Relaxed structures from a DFT study of an O vacancy in amorphous In-Ga oxide (In:Ga = 1:5)

They can include metastable forms and reference structures, such as a clean host or a free molecule. Learned potentials proposed many of the starting structures, and made any amorphous part.

A periodic cell (Ga60In12O107, charge +2), relaxed in r2SCAN:
179
Lattice="12.9408 0 0 0 12.9408 0 0 0 12.9408" pbc="T T T"
O 9.559 12.353 0.14
Ga 6.178 5.429 0.243
In 12.201 8.208 0.179
O 6.024 8.652 0.263
Ga 10.066 1.225 0.368
O 8.323 1.865 0.359
O 5.773 2.007 0.411
O 2.902 2.221 0.373
Ga 5.085 10.364 0.386
Ga 7.848 8.374 0.48
O 8.538 10.033 0.71
O 7.578 4.347 0.815
O 6.443 11.653 0.94
O 1.126 8.516 0.957
O 11.757 0.635 1.126
O 0.024 6.152 1.131
Ga 5.52 0.309 1.206
O 0.251 3.377 1.191
Ga 9.413 4.246 1.344
O 11.827 10.851 1.344
O 10.531 2.797 1.355
O 1.449 11.979 1.359
Ga 1.935 6.812 1.548
O 10.612 8.231 1.457
Ga 2.033 3.313 1.588
O 2.804 5.019 1.639
Ga 7.121 2.631 1.689
O 8.062 7.124 1.785
In 2.195 10.072 1.83
O 5.575 6.031 1.921
Ga 12.121 2.198 2.185
O 10.444 5.507 2.174
In 10.018 10.126 2.191
O 4.422 10.437 2.214
Ga 12.741 12.381 2.198
O 6.986 0.916 2.514
Ga 4.345 4.886 2.717
O 3.061 8.069 2.691
O 5.393 3.319 2.845
Ga 9.735 7.204 2.826
O 4.524 0.369 2.9
O 0.613 1.146 2.878
Ga 12.234 5.854 2.888
O 8.429 3.262 2.98
Ga 6.806 6.861 3.15
O 2.274 3.135 3.432
O 1.186 6.487 3.416
O 9.658 11.861 3.355
Ga 5.031 11.643 3.53
Ga 8.006 12.708 3.494
Ga 4.405 8.967 3.563
O 9.245 8.909 3.74
O 1.245 9.726 3.744
O 6.149 8.472 3.769
O 11.367 7.162 3.926
Ga 4.886 1.934 4.005
O 11.272 2.174 3.978
O 6.795 11.42 4.018
O 12.329 11.81 3.954
O 12.751 4.46 4.093
O 8.527 6.272 4.176
Ga 1.73 1.504 4.307
Ga 9.489 2.333 4.263
Ga 1.687 4.805 4.325
O 3.506 5.251 4.336
Ga 1.792 8.038 4.335
In 7.324 4.209 4.53
O 6.067 5.791 4.593
O 4.156 10.521 4.669
In 7.623 9.646 4.85
O 8.602 0.852 4.922
Ga 0.79 11.077 4.95
Ga 10.75 11.559 4.939
O 3.533 1.547 5.225
O 6.176 2.558 5.239
O 1.677 12.736 5.173
Ga 12.224 3.114 5.263
O 3.476 8.189 5.278
Ga 11.768 8.229 5.334
O 9.081 3.639 5.489
In 4.464 6.416 5.702
O 0.944 2.444 5.818
O 0.535 7.659 5.848
O 11.701 10.046 5.754
Ga 8.895 6.834 5.873
O 9.084 10.888 5.914
O 1.566 5.011 6.281
O 7.586 8.04 6.333
O 1.762 10.393 6.348
Ga 2.944 0.218 6.433
Ga 3.727 9.939 6.394
O 10.72 12.849 6.389
Ga 8.752 12.652 6.507
O 10.392 7.787 6.59
O 6.861 12.869 6.591
Ga 6.714 1.773 6.771
O 11.341 3.253 6.862
O 5.781 9.924 6.933
O 3.984 11.825 7.074
Ga 1.925 3.353 7.175
Ga 0.649 6.357 7.182
Ga 9.505 3.746 7.321
O 9.144 5.616 7.277
Ga 5.741 11.716 7.511
In 10.345 9.73 7.561
O 4.428 6.475 7.703
O 8.012 2.701 7.773
O 3.62 3.529 7.921
Ga 6.981 8.854 7.879
O 2.484 1.11 8.05
O 3.182 9.073 7.991
Ga 1.49 9.833 8.042
O 5.673 1.873 8.281
O 12.032 6.135 8.295
Ga 10.901 12.833 8.252
Ga 10.231 6.616 8.425
O 8.363 9.964 8.394
O 9.003 12.837 8.424
Ga 12.025 2.953 8.588
O 12.872 9.085 8.607
O 0.843 3.497 8.69
Ga 4.501 4.921 8.72
O 1.615 6.779 8.699
O 11.12 11.144 8.876
Ga 3.326 7.468 8.978
O 12.004 1.121 9.056
Ga 4.03 1.884 9.11
O 6.322 4.715 9.099
O 10.419 3.643 9.167
O 6.293 11.784 9.223
Ga 6.875 2.926 9.332
O 1.392 11.274 9.257
O 6.585 7.807 9.356
O 10.364 8.281 9.356
Ga 8.1 11.533 9.426
Ga 2.166 12.866 9.545
O 9.049 5.939 9.903
In 12.887 7.359 9.859
O 3.957 0.123 9.956
Ga 7.192 6.123 9.961
O 3.829 5.879 10.107
In 12.613 10.504 10.252
O 3.212 2.842 10.54
Ga 1.462 3.375 10.488
O 3.584 8.44 10.558
O 8.106 2.883 10.706
O 5.661 2.284 10.803
Ga 9.621 9.169 10.842
Ga 9.892 3.185 10.88
Ga 5.342 12.237 10.896
O 1.347 0.754 11.017
Ga 12.325 1.082 10.989
O 8.586 10.685 10.985
O 12.685 2.992 11.078
In 5.562 8.426 11.153
O 0.704 8.766 11.273
O 12.188 12.208 11.442
O 10.566 1.597 11.528
Ga 9.894 6.262 11.523
O 11.741 6.622 11.533
O 5.576 10.51 11.481
O 7.082 12.856 11.473
O 1.515 4.879 11.577
O 6.538 6.432 11.672
Ga 3.239 5.55 11.82
O 11.157 9.749 11.762
Ga 7.157 1.722 11.877
O 8.948 7.805 11.943
Ga 2.414 8.648 12.042
Ga 4.374 2.716 12.151
O 10.182 4.555 12.242
O 4.636 4.526 12.544
In 12.523 4.664 12.593
Ga 7.916 11.536 12.651
Ga 11.116 11.453 12.701
O 4.342 12.721 12.696
O 2.912 7.021 12.829
In 2.329 0.222 12.862
O 3.215 10.055 12.895

A periodic cell (Ga60In12O107, charge +2), relaxed in HSE06:
179
Lattice="12.9408 0 0 0 12.9408 0 0 0 12.9408" pbc="T T T"
O 9.567 12.358 0.12
In 12.213 8.201 0.169
O 6.044 8.661 0.234
O 8.34 1.873 0.332
Ga 6.187 5.424 0.252
Ga 10.078 1.228 0.356
O 5.781 2.006 0.432
O 2.906 2.223 0.392
Ga 5.087 10.357 0.38
Ga 7.861 8.376 0.472
O 8.557 10.033 0.697
O 7.591 4.341 0.815
O 6.445 11.634 0.923
O 1.118 8.514 0.974
O 11.755 0.642 1.137
O 0.026 6.143 1.127
Ga 5.544 0.299 1.208
O 0.247 3.374 1.196
Ga 9.42 4.252 1.343
O 11.823 10.866 1.326
O 10.518 2.794 1.362
O 10.629 8.233 1.44
O 1.458 11.982 1.369
Ga 2.026 3.317 1.599
Ga 1.934 6.817 1.551
Ga 7.16 2.605 1.674
O 2.805 5.017 1.653
O 8.063 7.136 1.781
In 2.2 10.068 1.824
O 5.601 6.002 1.945
Ga 12.111 2.2 2.19
O 10.443 5.511 2.172
In 10.035 10.123 2.168
O 4.43 10.429 2.215
Ga 12.742 12.381 2.196
O 7.042 0.883 2.47
Ga 4.342 4.881 2.724
O 3.067 8.073 2.688
Ga 9.739 7.212 2.813
O 4.579 0.358 2.922
O 0.594 1.149 2.9
O 5.388 3.318 2.896
Ga 12.232 5.865 2.882
O 8.41 3.258 2.991
Ga 6.83 6.85 3.168
O 2.245 3.146 3.442
O 1.194 6.497 3.412
O 9.67 11.837 3.354
Ga 5.054 11.621 3.531
Ga 8.029 12.693 3.492
Ga 4.413 8.961 3.561
O 9.261 8.922 3.71
O 1.286 9.744 3.745
O 6.155 8.46 3.769
O 11.373 7.179 3.906
O 12.339 11.786 3.945
Ga 4.86 1.923 4.025
O 11.254 2.217 3.983
O 6.817 11.406 4.015
O 12.747 4.49 4.101
O 8.53 6.298 4.164
Ga 1.7 1.518 4.331
Ga 9.473 2.346 4.279
Ga 1.686 4.823 4.32
O 3.512 5.251 4.344
Ga 1.799 8.047 4.329
In 7.251 4.153 4.517
O 6.094 5.793 4.637
O 4.184 10.505 4.674
In 7.652 9.633 4.813
O 8.616 0.839 4.914
Ga 0.808 11.084 4.946
Ga 10.759 11.549 4.933
O 3.497 1.536 5.22
O 1.635 12.757 5.215
O 6.155 2.509 5.262
Ga 12.213 3.148 5.261
O 3.479 8.181 5.274
Ga 11.754 8.23 5.327
O 9.014 3.636 5.498
In 4.467 6.42 5.697
O 0.926 2.477 5.832
O 0.524 7.672 5.834
O 11.679 10.036 5.752
Ga 8.875 6.827 5.869
O 9.077 10.882 5.904
O 1.551 5.042 6.275
O 7.59 8.064 6.323
Ga 3.734 9.938 6.399
O 1.767 10.396 6.351
O 10.72 12.833 6.38
Ga 2.922 0.221 6.453
Ga 8.756 12.642 6.5
O 10.376 7.789 6.577
O 6.869 12.868 6.617
Ga 6.704 1.764 6.806
O 11.313 3.265 6.851
O 5.745 9.918 6.98
O 3.993 11.837 7.052
Ga 1.903 3.405 7.173
Ga 0.641 6.392 7.176
Ga 9.479 3.756 7.321
O 9.147 5.625 7.276
In 10.308 9.734 7.538
Ga 5.737 11.712 7.523
O 4.419 6.463 7.693
O 7.995 2.707 7.79
O 3.59 3.535 7.93
Ga 6.973 8.855 7.874
O 3.173 9.064 7.988
Ga 1.495 9.839 8.044
O 2.482 1.082 8.082
Ga 10.913 12.816 8.238
O 5.651 1.903 8.302
O 12.033 6.17 8.291
Ga 10.233 6.637 8.412
O 8.342 9.976 8.375
O 9.02 12.82 8.414
Ga 12.009 2.939 8.563
O 12.896 9.076 8.628
O 0.82 3.499 8.684
Ga 4.499 4.919 8.714
O 1.613 6.778 8.695
O 11.134 11.124 8.837
O 11.998 1.118 9.045
Ga 3.324 7.46 8.971
Ga 4.003 1.879 9.114
O 6.316 4.726 9.111
O 10.418 3.635 9.162
O 6.301 11.813 9.227
Ga 6.863 2.942 9.348
O 10.332 8.3 9.333
O 1.396 11.264 9.269
O 6.591 7.81 9.358
Ga 8.101 11.532 9.415
Ga 2.176 12.844 9.578
O 9.051 5.949 9.9
In 12.908 7.359 9.864
O 3.963 0.124 9.976
Ga 7.196 6.13 9.97
O 3.81 5.863 10.097
In 12.606 10.499 10.235
Ga 1.463 3.396 10.473
O 3.199 2.828 10.551
O 3.596 8.414 10.56
O 8.113 2.871 10.698
O 5.665 2.306 10.83
Ga 9.624 9.17 10.84
Ga 9.895 3.185 10.875
Ga 5.346 12.236 10.905
Ga 12.337 1.079 10.98
O 8.583 10.684 10.974
O 1.35 0.703 11.053
O 12.715 2.977 11.092
In 5.569 8.434 11.142
O 0.711 8.76 11.282
O 12.158 12.204 11.403
O 10.588 1.612 11.529
Ga 9.912 6.265 11.508
O 11.753 6.634 11.522
O 5.544 10.506 11.467
O 7.072 12.858 11.491
O 1.513 4.887 11.569
O 6.534 6.426 11.676
O 11.165 9.748 11.746
Ga 3.239 5.552 11.816
Ga 7.157 1.723 11.874
O 8.959 7.802 11.934
Ga 2.422 8.641 12.035
Ga 4.375 2.722 12.169
O 10.206 4.561 12.226
O 4.633 4.533 12.553
In 12.539 4.655 12.592
Ga 7.927 11.537 12.647
Ga 11.116 11.452 12.68
O 4.343 12.721 12.719
O 2.894 7.014 12.827
In 2.343 0.228 12.885
O 3.219 10.035 12.904

A periodic cell (Ga60In12O107, charge +2), relaxed in r2SCAN:
179
Lattice="12.9408 0 0 0 12.9408 0 0 0 12.9408" pbc="T T T"
O 9.553 12.386 0.124
In 12.247 8.323 0.185
Ga 10.09 1.266 0.347
O 8.354 1.934 0.318
O 2.934 2.211 0.314
Ga 6.181 5.487 0.302
Ga 4.93 10.767 0.334
O 5.776 2.026 0.434
Ga 7.861 8.373 0.544
O 5.923 8.674 0.543
O 8.526 10.041 0.677
O 7.586 4.407 0.83
O 1.19 8.533 0.98
O 6.502 11.713 0.966
O 11.764 0.655 1.132
O 0.138 6.151 1.189
Ga 5.576 0.367 1.312
O 10.584 2.843 1.322
O 0.361 3.361 1.271
O 11.852 10.861 1.257
Ga 9.451 4.288 1.367
O 10.648 8.273 1.434
O 1.473 12.009 1.385
Ga 2.008 6.797 1.574
Ga 7.166 2.664 1.663
Ga 2.146 3.195 1.674
O 2.801 4.96 1.784
O 8.146 7.066 1.764
In 2.231 10.104 1.899
O 5.572 6.164 1.993
In 10.044 10.197 2.139
Ga 12.137 2.217 2.196
O 10.537 5.526 2.181
Ga 4.974 8.492 2.217
Ga 12.754 12.396 2.187
O 4.448 10.396 2.261
O 7.059 0.96 2.483
O 3.252 7.975 2.551
Ga 4.374 4.906 2.766
Ga 9.853 7.25 2.832
O 4.587 0.314 2.94
O 5.509 3.396 2.906
Ga 12.325 5.861 2.896
O 0.562 1.163 2.97
O 8.463 3.294 2.963
O 2.793 2.669 3.339
Ga 7.031 6.784 3.261
O 9.632 11.91 3.323
O 1.307 6.61 3.504
Ga 7.98 12.727 3.495
O 6.221 8.42 3.599
Ga 5.018 11.556 3.609
O 9.32 8.972 3.685
O 1.314 9.716 3.762
O 11.486 7.191 3.916
O 12.265 11.697 3.856
Ga 4.556 1.974 3.956
O 11.27 2.315 3.98
O 6.811 11.378 4.005
O 0.023 4.458 4.052
O 8.682 6.377 4.18
Ga 9.492 2.387 4.29
Ga 1.723 1.392 4.399
O 3.572 5.183 4.446
Ga 1.964 8.122 4.384
In 7.109 3.954 4.508
Ga 1.724 5.078 4.567
O 6.215 5.773 4.666
In 7.668 9.623 4.772
O 8.566 0.895 4.924
Ga 10.725 11.579 4.9
Ga 0.64 10.959 5.011
O 4.047 11.177 5.085
O 1.461 12.634 5.228
O 3.475 1.281 5.334
O 5.922 2.464 5.29
Ga 12.298 3.167 5.259
O 3.541 8.238 5.334
Ga 11.869 8.2 5.377
O 8.963 3.687 5.474
In 4.61 6.528 5.667
O 11.819 10.061 5.739
O 0.986 2.468 5.802
Ga 8.914 6.851 5.91
O 0.609 7.624 5.923
O 9.123 10.893 5.88
Ga 3.107 12.555 6.031
O 7.556 8.059 6.303
O 10.713 12.883 6.336
O 1.567 4.973 6.425
Ga 3.777 9.783 6.385
O 1.813 10.344 6.351
Ga 8.726 12.665 6.478
O 10.423 7.831 6.564
O 6.817 12.832 6.603
Ga 6.584 1.733 6.802
O 11.319 3.328 6.808
O 5.717 9.923 6.915
Ga 1.995 3.114 7.299
Ga 9.448 3.772 7.29
O 9.161 5.657 7.316
Ga 0.699 6.346 7.298
In 10.366 9.736 7.55
Ga 5.628 11.724 7.508
O 3.833 11.954 7.579
O 7.944 2.728 7.722
O 4.476 6.554 7.683
O 3.711 3.595 7.924
Ga 6.95 8.877 7.873
O 3.225 9.094 8.06
Ga 1.555 9.893 8.085
O 2.454 1.373 8.244
Ga 10.917 12.88 8.197
O 8.366 9.969 8.326
O 5.696 1.819 8.399
O 12.043 6.176 8.375
O 9.009 12.857 8.379
Ga 12.009 3.023 8.532
Ga 10.238 6.608 8.507
O 12.931 9.118 8.648
O 0.81 3.583 8.704
Ga 4.558 4.997 8.687
O 1.649 6.794 8.811
O 11.137 11.185 8.815
O 11.985 1.191 9.021
Ga 3.361 7.503 9.023
O 10.404 3.69 9.142
O 6.372 4.791 9.131
Ga 4.026 1.978 9.166
O 6.32 11.693 9.186
Ga 6.896 2.982 9.327
O 1.411 11.34 9.267
O 6.576 7.895 9.415
O 10.35 8.312 9.357
Ga 8.145 11.525 9.359
Ga 2.234 12.93 9.476
In 12.907 7.399 9.925
O 9.046 5.98 9.973
Ga 7.189 6.215 10.017
O 3.949 5.96 10.118
O 3.96 0.233 10.187
In 12.62 10.564 10.223
Ga 1.461 3.436 10.485
O 3.24 3.009 10.579
O 3.557 8.493 10.626
O 8.148 2.871 10.668
Ga 5.427 12.223 10.758
O 5.693 2.424 10.852
Ga 9.918 3.226 10.876
Ga 9.61 9.19 10.852
O 1.357 0.771 11.006
Ga 12.36 1.133 10.959
O 8.589 10.722 10.953
O 12.721 3.032 11.155
In 5.501 8.458 11.271
O 0.692 8.823 11.333
O 12.169 12.258 11.392
O 10.595 1.633 11.512
O 1.513 4.976 11.548
O 5.641 10.528 11.538
O 7.062 12.896 11.45
Ga 9.92 6.304 11.591
O 11.756 6.682 11.608
O 11.15 9.797 11.723
Ga 3.26 5.569 11.777
O 6.517 6.561 11.752
Ga 7.161 1.764 11.864
O 8.925 7.84 11.965
Ga 2.384 8.648 12.118
Ga 4.393 2.791 12.171
O 10.199 4.585 12.263
O 4.641 4.596 12.621
Ga 11.108 11.503 12.646
Ga 7.909 11.566 12.632
In 12.592 4.662 12.666
In 2.329 0.226 12.817
O 2.979 7.012 12.85
O 3.199 10.07 12.935
O 4.319 12.591 12.931

A periodic cell (Ga60In12O107, charge +2), relaxed in HSE06:
179
Lattice="12.9408 0 0 0 12.9408 0 0 0 12.9408" pbc="T T T"
O 9.551 12.385 0.086
O 4.22 12.67 0.103
In 12.244 8.338 0.222
Ga 4.879 10.892 0.243
Ga 10.078 1.267 0.325
O 8.341 1.902 0.281
O 2.885 2.309 0.302
Ga 6.164 5.476 0.314
O 5.773 2.055 0.465
Ga 7.904 8.367 0.536
O 5.987 8.658 0.464
O 8.517 10.056 0.665
O 7.592 4.392 0.804
O 6.472 11.758 0.883
O 1.194 8.585 0.967
O 11.691 0.664 1.18
O 0.123 6.155 1.213
Ga 5.568 0.401 1.34
O 10.541 2.852 1.306
O 11.834 10.879 1.29
O 1.372 12.142 1.301
O 0.331 3.386 1.351
Ga 9.434 4.307 1.361
O 10.63 8.284 1.43
Ga 1.967 6.801 1.544
Ga 7.223 2.636 1.63
Ga 2.136 3.267 1.713
In 2.18 10.291 1.686
O 2.792 5.012 1.813
O 8.144 7.065 1.765
O 5.59 6.129 2.006
Ga 5.083 8.604 2.116
In 10.017 10.193 2.129
Ga 12.085 2.23 2.218
O 10.505 5.542 2.171
O 4.452 10.442 2.18
Ga 12.684 12.415 2.237
O 3.409 7.942 2.401
O 7.109 0.948 2.468
Ga 9.819 7.27 2.845
Ga 4.303 5.014 2.89
Ga 12.258 5.871 2.883
O 4.636 0.339 2.989
O 8.423 3.319 2.967
O 5.393 3.469 3.013
O 0.417 1.126 3.073
O 2.758 2.559 3.294
Ga 7.005 6.783 3.251
O 9.686 11.883 3.335
O 1.329 6.91 3.474
O 6.256 8.455 3.537
Ga 8.034 12.718 3.496
O 1.635 9.913 3.633
Ga 5.044 11.557 3.576
O 9.295 8.977 3.661
O 11.449 7.201 3.902
O 6.841 11.367 3.945
O 12.303 11.558 3.898
Ga 4.528 2.006 3.976
O 11.251 2.519 3.97
Ga 2.44 8.314 3.961
O 0.03 4.678 4.173
O 8.648 6.381 4.191
Ga 9.478 2.447 4.297
Ga 1.683 1.424 4.41
In 7.044 3.958 4.498
O 3.403 5.435 4.508
O 6.154 5.784 4.657
In 7.672 9.616 4.764
O 8.642 0.896 4.904
Ga 1.516 5.619 4.864
Ga 0.804 10.989 4.915
Ga 10.745 11.409 4.936
O 4.11 11.222 5.081
O 1.571 12.645 5.2
O 5.951 2.438 5.307
Ga 12.329 3.282 5.261
O 3.669 8.345 5.303
O 3.477 1.389 5.402
O 8.891 3.7 5.488
Ga 11.901 8.008 5.457
In 4.623 6.587 5.722
O 0.92 2.428 5.827
O 11.761 9.868 5.791
O 9.082 10.877 5.84
Ga 8.887 6.802 5.934
O 0.472 7.11 6.009
Ga 3.21 12.638 6.017
O 7.55 8.032 6.284
O 1.766 10.261 6.3
O 10.774 12.762 6.327
Ga 3.782 9.859 6.433
Ga 8.772 12.64 6.426
O 1.586 4.865 6.594
O 6.853 12.832 6.559
O 10.429 7.678 6.672
Ga 6.608 1.72 6.816
O 11.308 3.372 6.801
O 5.767 9.887 6.922
Ga 2.009 3.051 7.292
Ga 9.424 3.754 7.292
O 9.079 5.614 7.356
Ga 5.705 11.688 7.437
O 3.885 11.832 7.51
Ga 0.628 6.099 7.557
In 10.574 9.616 7.64
O 7.946 2.702 7.744
O 4.414 6.535 7.714
Ga 7.025 8.859 7.868
O 3.727 3.541 7.961
O 3.15 9.056 8.04
Ga 1.491 9.86 8.039
O 2.505 1.298 8.2
Ga 10.933 12.833 8.174
O 8.515 9.859 8.322
O 9.034 12.832 8.325
O 5.722 1.768 8.42
Ga 11.992 2.988 8.507
Ga 10.201 6.539 8.522
O 11.981 6.04 8.58
O 12.832 9.153 8.599
O 0.806 3.482 8.74
Ga 4.532 4.973 8.701
O 11.096 11.178 8.913
O 11.971 1.159 9.004
O 1.553 6.842 8.953
Ga 3.304 7.481 9.039
O 10.387 3.626 9.131
O 6.348 4.78 9.136
O 6.431 11.615 9.099
Ga 4.042 1.951 9.164
O 1.395 11.327 9.211
Ga 6.888 2.979 9.328
Ga 8.263 11.446 9.286
O 6.617 7.886 9.411
O 10.442 8.227 9.46
Ga 2.25 12.898 9.462
O 9.035 5.958 10.001
Ga 7.181 6.189 10.028
In 12.762 7.489 9.958
O 3.996 0.165 10.137
O 3.874 5.915 10.11
In 12.65 10.612 10.255
Ga 1.452 3.345 10.526
O 3.233 2.934 10.585
O 3.608 8.468 10.614
Ga 5.511 12.193 10.601
O 8.126 2.889 10.677
O 1.362 0.777 10.947
Ga 12.328 1.126 10.933
O 5.676 2.422 10.863
Ga 9.9 3.221 10.87
Ga 9.642 9.188 10.884
O 8.586 10.695 10.931
O 12.718 2.978 11.22
In 5.547 8.47 11.242
O 0.694 8.891 11.295
O 12.214 12.276 11.446
O 7.059 12.897 11.4
O 10.568 1.619 11.49
O 5.597 10.553 11.482
O 1.51 4.867 11.608
Ga 9.94 6.304 11.595
O 6.502 6.539 11.744
O 11.762 6.719 11.689
O 11.171 9.819 11.749
Ga 7.141 1.753 11.842
Ga 3.22 5.547 11.776
O 8.937 7.834 11.964
Ga 2.388 8.65 12.049
Ga 4.389 2.814 12.182
O 10.232 4.582 12.238
O 4.624 4.614 12.607
Ga 7.91 11.576 12.598
In 12.595 4.638 12.688
Ga 11.12 11.518 12.67
In 2.283 0.361 12.796
O 2.866 7.005 12.796
O 3.186 10.11 12.827

A periodic cell (Ga60In12O107), relaxed in r2SCAN:
179
Lattice="12.9408 0 0 0 12.9408 0 0 0 12.9408" pbc="T T T"
In 12.23 8.223 0.137
O 9.585 12.317 0.071
Ga 6.184 5.341 0.192
O 6.053 8.581 0.247
Ga 10.016 1.202 0.391
O 2.849 2.236 0.433
Ga 7.894 8.357 0.354
Ga 5.154 10.284 0.445
O 8.243 1.692 0.48
O 5.771 2.052 0.491
O 8.541 10.012 0.648
In 2.752 0.194 0.779
O 7.582 4.272 0.754
O 1.15 8.498 0.935
O 6.501 11.621 0.859
O 0.016 6.147 1.113
Ga 5.637 0.276 1.156
O 11.644 0.629 1.221
O 0.139 3.38 1.159
Ga 9.387 4.313 1.282
O 10.4 2.805 1.377
O 10.655 8.271 1.433
O 11.802 10.877 1.359
Ga 1.938 6.794 1.522
O 1.403 11.852 1.539
Ga 1.92 3.358 1.566
O 2.784 5.017 1.608
O 8.143 7.083 1.635
Ga 7.075 2.592 1.797
In 2.275 9.969 1.877
O 5.648 5.889 1.981
In 9.966 10.165 2.149
Ga 12.002 2.233 2.206
O 10.414 5.52 2.205
O 4.507 10.354 2.245
O 4.203 0.103 2.344
Ga 12.68 12.384 2.255
O 6.866 0.855 2.607
Ga 4.274 4.813 2.709
O 3.109 8.002 2.673
Ga 9.776 7.249 2.776
O 0.53 1.178 2.859
Ga 12.239 5.85 2.882
O 5.259 3.26 3.046
Ga 6.9 6.89 2.957
O 8.207 3.363 3.085
O 2.138 3.193 3.41
O 1.2 6.471 3.409
O 9.649 11.86 3.394
O 9.14 8.896 3.637
Ga 4.441 8.955 3.565
Ga 7.947 12.674 3.567
Ga 4.897 11.857 3.67
O 1.299 9.646 3.769
O 11.359 7.174 3.921
O 6.125 8.268 3.857
O 6.739 11.344 3.946
O 11.099 2.271 3.968
O 12.389 11.797 4.03
O 12.714 4.495 4.104
O 8.369 6.32 4.147
Ga 9.305 2.444 4.295
O 3.573 5.318 4.339
Ga 1.556 1.592 4.352
Ga 1.711 4.826 4.364
Ga 1.893 7.96 4.386
Ga 4.752 2.131 4.459
O 4.128 10.474 4.649
In 7.082 4.43 4.703
In 7.565 9.639 4.849
Ga 0.999 11.143 4.844
O 4.789 0.335 4.93
O 1.962 12.762 4.932
O 8.531 0.879 4.959
Ga 10.771 11.495 4.954
Ga 12.092 3.176 5.253
O 3.586 8.095 5.286
Ga 11.836 8.157 5.377
O 3.162 2.156 5.528
O 8.929 3.737 5.532
O 6.108 2.769 5.553
In 4.899 6.37 5.604
O 0.638 2.283 5.831
O 11.626 9.958 5.772
Ga 8.87 6.824 5.862
O 0.585 7.539 5.868
O 9.053 10.844 5.902
Ga 3.289 0.274 6.185
O 1.569 4.821 6.268
O 7.566 8.022 6.325
O 1.763 10.394 6.308
Ga 3.748 9.889 6.366
O 10.699 12.793 6.376
Ga 8.751 12.607 6.499
O 10.394 7.725 6.582
O 6.903 12.834 6.682
Ga 6.788 1.74 6.856
O 11.265 3.388 6.865
O 5.831 9.915 6.873
Ga 2.049 3.035 7.052
O 3.93 11.756 7.132
Ga 0.739 6.19 7.191
Ga 9.458 3.782 7.344
O 9.078 5.649 7.294
Ga 5.697 11.701 7.503
O 4.42 6.474 7.628
In 10.375 9.717 7.553
O 2.59 1.145 7.875
O 8.094 2.639 7.871
Ga 6.993 8.858 7.876
O 3.691 3.515 7.971
O 3.192 9.086 7.978
Ga 1.549 9.939 8.036
Ga 10.865 12.833 8.24
O 12.067 6.113 8.274
O 5.774 1.804 8.384
Ga 10.264 6.595 8.384
O 8.41 9.906 8.419
O 8.985 12.791 8.422
Ga 12.04 3.074 8.572
O 0.912 3.4 8.6
O 12.936 9.167 8.586
Ga 4.541 4.941 8.668
O 1.634 6.755 8.703
Ga 3.351 7.454 8.923
O 11.127 11.154 8.892
O 11.826 1.216 9
Ga 4.084 1.926 9.081
O 6.371 4.711 9.095
O 10.412 3.758 9.165
O 1.412 11.379 9.236
O 6.246 11.633 9.223
O 6.577 7.809 9.349
O 10.479 8.273 9.332
Ga 2.164 0.067 9.42
Ga 6.932 2.925 9.406
Ga 8.062 11.517 9.41
O 3.962 0.138 9.847
In 12.888 7.43 9.782
O 9.066 5.997 9.876
Ga 7.208 6.126 9.95
O 3.905 5.904 10.09
In 12.674 10.573 10.242
Ga 1.453 3.116 10.438
O 3.574 8.457 10.519
O 1.209 1.161 10.589
O 3.31 2.849 10.553
O 8.185 2.904 10.781
Ga 9.695 9.207 10.773
Ga 12.271 1.148 10.883
O 5.753 2.326 10.876
Ga 9.987 3.214 10.874
O 12.486 3.158 10.921
O 8.593 10.661 10.945
Ga 5.3 12.243 10.879
In 5.539 8.433 11.125
O 0.72 8.797 11.253
O 7.114 12.858 11.387
Ga 9.941 6.281 11.474
O 11.788 6.646 11.489
O 5.568 10.506 11.516
O 12.301 12.283 11.458
O 10.556 1.597 11.572
O 1.577 4.642 11.594
Ga 3.23 5.457 11.747
O 6.59 6.421 11.68
O 11.205 9.806 11.733
Ga 7.196 1.721 11.913
O 9.024 7.841 11.868
Ga 2.432 8.639 12.024
Ga 4.367 2.625 12.163
O 10.179 4.612 12.265
In 12.565 4.685 12.501
O 4.427 12.934 12.518
O 4.628 4.484 12.556
Ga 7.937 11.527 12.568
O 2.846 6.953 12.742
Ga 11.19 11.505 12.683
O 3.264 10.016 12.928
